Relaxed surfaces of LiCu3 (P63/mmc)

Miller indices refer to the conventional cell with roughly a = 5.1 Å, c = 16.6 Å. A slab's termination, or an adsorbate's site, needn't be the most stable one. Unless it was free, the lattice is the bulk crystal's, which may come from another functional.

A (0001) slab (24 Cu and 8 Li atoms), relaxed in RPBE with the first 16 atoms held:
32
Lattice="5.217 0 0 -2.6085 4.518 0 0 0 29.1125" pbc="T T F"
Li 0 0 11.34
Cu 2.608 0 11.34
Cu -1.304 2.259 11.34
Cu 1.304 2.259 11.34
Cu 0 1.507 13.464
Li 2.608 1.506 13.502
Cu -1.304 3.765 13.464
Cu 1.304 3.765 13.464
Cu 1.288 0.743 15.611
Cu 3.929 0.743 15.611
Li 0 3.012 15.611
Cu 2.608 3.031 15.611
Li 2.608 1.506 17.719
Cu 0 1.507 17.757
Cu -1.304 3.765 17.757
Cu 1.304 3.765 17.757
Li 2.608 1.506 6.698
Cu 0 1.522 7.181
Cu -1.291 3.757 7.181
Cu 1.291 3.757 7.181
Cu 1.325 0.765 9.212
Cu 3.892 0.765 9.212
Li 0 3.012 9.247
Cu 2.608 2.989 9.212
Li 0 0 19.848
Cu -1.286 2.27 19.88
Cu 1.286 2.27 19.88
Cu 0 4.497 19.88
Cu 1.293 0.746 21.915
Cu 3.924 0.746 21.915
Cu 2.608 3.025 21.915
Li 0 3.012 22.405

A (0001) slab with O added as an adsorbate (24 Cu, 8 Li and 1 O atoms), relaxed in RPBE with the first 24 atoms held:
33
Lattice="5.217 0 0 -2.6085 4.518 0 0 0 29.1125" pbc="T T F"
Li 2.608 1.506 5.448
Cu 0 1.522 5.931
Cu -1.291 3.757 5.931
Cu 1.291 3.757 5.931
Cu 1.325 0.765 7.962
Cu 3.892 0.765 7.962
Li 0 3.012 7.997
Cu 2.608 2.989 7.962
Li 0 0 10.09
Cu 2.608 0 10.09
Cu -1.304 2.259 10.09
Cu 1.304 2.259 10.09
Cu 0 1.507 12.214
Cu -1.304 3.765 12.214
Cu 1.304 3.765 12.214
Li 2.608 1.506 12.252
Cu 1.288 0.743 14.361
Cu 3.929 0.743 14.361
Li 0 3.012 14.361
Cu 2.608 3.031 14.361
Cu 0 1.507 16.507
Li 2.608 1.506 16.469
Cu -1.304 3.765 16.507
Cu 1.304 3.765 16.507
Li 0.007 0.004 18.587
Cu 2.642 0.016 18.592
Cu 1.335 2.28 18.592
Cu -1.227 2.303 18.71
Cu 1.318 0.761 20.551
Cu 3.924 0.835 20.739
Cu 2.685 2.98 20.739
Li 0.085 3.061 21.674
O 1.641 3.959 21.941

A (0001) slab with O added as an adsorbate (24 Cu, 8 Li and 1 O atoms), relaxed in RPBE with the first 24 atoms held:
33
Lattice="5.217 0 0 -2.6085 4.518 0 0 0 29.1125" pbc="T T F"
Li 0 3.012 5.457
Cu 1.293 0.746 5.947
Cu 3.924 0.746 5.947
Cu 2.608 3.025 5.947
Li 0 0 8.014
Cu -1.286 2.27 7.983
Cu 1.286 2.27 7.983
Cu 0 4.497 7.983
Cu 0 1.507 10.106
Li 2.608 1.506 10.144
Cu -1.304 3.765 10.106
Cu 1.304 3.765 10.106
Cu 1.288 0.743 12.252
Cu 3.929 0.743 12.252
Li 0 3.012 12.252
Cu 2.608 3.031 12.252
Cu 0 1.507 14.398
Li 2.608 1.506 14.361
Cu -1.304 3.765 14.398
Cu 1.304 3.765 14.398
Li 0 0 16.522
Cu 2.608 0 16.522
Cu -1.304 2.259 16.522
Cu 1.304 2.259 16.522
Cu 1.29 0.766 18.608
Li 0.009 3.007 18.61
Cu 2.59 3.018 18.609
Cu 3.854 0.787 18.74
Cu -1.299 3.763 20.563
Cu -0.052 1.464 20.765
Cu 1.316 3.832 20.765
Li 2.556 1.537 21.713
O 1.003 2.433 21.966

A (0001) slab with O added as an adsorbate (24 Cu, 8 Li and 1 O atoms), relaxed in RPBE with the first 24 atoms held:
33
Lattice="5.217 0 0 -2.6085 4.518 0 0 0 29.1125" pbc="T T F"
Li 2.608 1.506 5.448
Cu 0 1.522 5.931
Cu -1.291 3.757 5.931
Cu 1.291 3.757 5.931
Cu 1.325 0.765 7.962
Cu 3.892 0.765 7.962
Li 0 3.012 7.997
Cu 2.608 2.989 7.962
Li 0 0 10.09
Cu 2.608 0 10.09
Cu -1.304 2.259 10.09
Cu 1.304 2.259 10.09
Cu 0 1.507 12.214
Cu -1.304 3.765 12.214
Cu 1.304 3.765 12.214
Li 2.608 1.506 12.252
Cu 1.288 0.743 14.361
Cu 3.929 0.743 14.361
Li 0 3.012 14.361
Cu 2.608 3.031 14.361
Cu 0 1.507 16.507
Li 2.608 1.506 16.469
Cu -1.304 3.765 16.507
Cu 1.304 3.765 16.507
Li 0 0 18.603
Cu -1.29 2.267 18.63
Cu 1.29 2.267 18.63
Cu 0 4.502 18.629
Cu 1.363 0.786 20.714
Cu 3.854 0.786 20.714
Cu 2.608 2.944 20.714
Li 0 3.01 21.301
O -2.608 4.517 21.807

A (0001) slab (24 Cu and 8 Li atoms), relaxed in RPBE with the first 24 atoms held:
32
Lattice="5.217 0 0 -2.6085 4.518 0 0 0 29.1125" pbc="T T F"
Li 0 3.012 5.457
Cu 1.293 0.746 5.947
Cu 3.924 0.746 5.947
Cu 2.608 3.025 5.947
Li 0 0 8.014
Cu -1.286 2.27 7.983
Cu 1.286 2.27 7.983
Cu 0 4.497 7.983
Cu 0 1.507 10.106
Li 2.608 1.506 10.144
Cu -1.304 3.765 10.106
Cu 1.304 3.765 10.106
Cu 1.288 0.743 12.252
Cu 3.929 0.743 12.252
Li 0 3.012 12.252
Cu 2.608 3.031 12.252
Cu 0 1.507 14.398
Li 2.608 1.506 14.361
Cu -1.304 3.765 14.398
Cu 1.304 3.765 14.398
Li 0 0 16.522
Cu 2.608 0 16.522
Cu -1.304 2.259 16.522
Cu 1.304 2.259 16.522
Cu 1.323 0.765 18.645
Cu 3.892 0.765 18.645
Li -0.001 3.013 18.618
Cu 2.608 2.99 18.645
Cu -0.002 1.521 20.691
Cu -1.294 3.76 20.692
Cu 1.291 3.76 20.691
Li 2.607 1.508 21.212

A (0001) slab with CO added as an adsorbate (1 C, 24 Cu, 8 Li and 1 O atoms), relaxed in RPBE with the first 24 atoms held:
34
Lattice="5.217 0 0 -2.6085 4.518 0 0 0 29.1125" pbc="T T F"
Li 2.608 1.506 5.448
Cu 0 1.522 5.931
Cu -1.291 3.757 5.931
Cu 1.291 3.757 5.931
Cu 1.325 0.765 7.962
Cu 3.892 0.765 7.962
Li 0 3.012 7.997
Cu 2.608 2.989 7.962
Li 0 0 10.09
Cu 2.608 0 10.09
Cu -1.304 2.259 10.09
Cu 1.304 2.259 10.09
Cu 0 1.507 12.214
Cu -1.304 3.765 12.214
Cu 1.304 3.765 12.214
Li 2.608 1.506 12.252
Cu 1.288 0.743 14.361
Cu 3.929 0.743 14.361
Li 0 3.012 14.361
Cu 2.608 3.031 14.361
Cu 0 1.507 16.507
Li 2.608 1.506 16.469
Cu -1.304 3.765 16.507
Cu 1.304 3.765 16.507
Li 0.001 0 18.557
Cu -1.28 2.273 18.634
Cu 1.282 2.273 18.634
Cu 0.001 4.492 18.635
Cu 1.324 0.765 20.674
Cu 3.897 0.764 20.674
Cu 2.61 2.992 20.674
Li 0.001 3.014 21.152
C 0.003 0.002 22.012
O 0.002 0.002 23.208

A (0001) slab with CO added as an adsorbate (1 C, 24 Cu, 8 Li and 1 O atoms), relaxed in RPBE with the first 24 atoms held:
34
Lattice="5.217 0 0 -2.6085 4.518 0 0 0 29.1125" pbc="T T F"
Li 0 3.012 5.457
Cu 1.293 0.746 5.947
Cu 3.924 0.746 5.947
Cu 2.608 3.025 5.947
Li 0 0 8.014
Cu -1.286 2.27 7.983
Cu 1.286 2.27 7.983
Cu 0 4.497 7.983
Cu 0 1.507 10.106
Li 2.608 1.506 10.144
Cu -1.304 3.765 10.106
Cu 1.304 3.765 10.106
Cu 1.288 0.743 12.252
Cu 3.929 0.743 12.252
Li 0 3.012 12.252
Cu 2.608 3.031 12.252
Cu 0 1.507 14.398
Li 2.608 1.506 14.361
Cu -1.304 3.765 14.398
Cu 1.304 3.765 14.398
Li 0 0 16.522
Cu 2.608 0 16.522
Cu -1.304 2.259 16.522
Cu 1.304 2.259 16.522
Cu 1.325 0.762 18.633
Cu 3.892 0.762 18.633
Li 0 3.01 18.638
Cu 2.608 2.986 18.634
Cu 0 1.52 20.714
Cu -1.289 3.755 20.714
Cu 1.289 3.755 20.714
Li 2.608 1.504 21.206
C 0 0.005 22.11
O 0 0.001 23.299

A (0001) slab with CO added as an adsorbate (1 C, 24 Cu, 8 Li and 1 O atoms), relaxed in RPBE with the first 24 atoms held:
34
Lattice="5.217 0 0 -2.6085 4.518 0 0 0 29.1125" pbc="T T F"
Li 0 3.012 5.457
Cu 1.293 0.746 5.947
Cu 3.924 0.746 5.947
Cu 2.608 3.025 5.947
Li 0 0 8.014
Cu -1.286 2.27 7.983
Cu 1.286 2.27 7.983
Cu 0 4.497 7.983
Cu 0 1.507 10.106
Li 2.608 1.506 10.144
Cu -1.304 3.765 10.106
Cu 1.304 3.765 10.106
Cu 1.288 0.743 12.252
Cu 3.929 0.743 12.252
Li 0 3.012 12.252
Cu 2.608 3.031 12.252
Cu 0 1.507 14.398
Li 2.608 1.506 14.361
Cu -1.304 3.765 14.398
Cu 1.304 3.765 14.398
Li 0 0 16.522
Cu 2.608 0 16.522
Cu -1.304 2.259 16.522
Cu 1.304 2.259 16.522
Cu 3.888 0.767 18.615
Li -0.026 3.027 18.607
Cu 1.329 0.749 18.663
Cu 2.624 2.993 18.663
Cu -0.07 1.57 20.616
Cu 1.214 3.794 20.616
Cu -1.38 3.809 20.775
Li 2.544 1.543 21.094
C -1.588 3.929 22.612
O -1.664 3.973 23.77
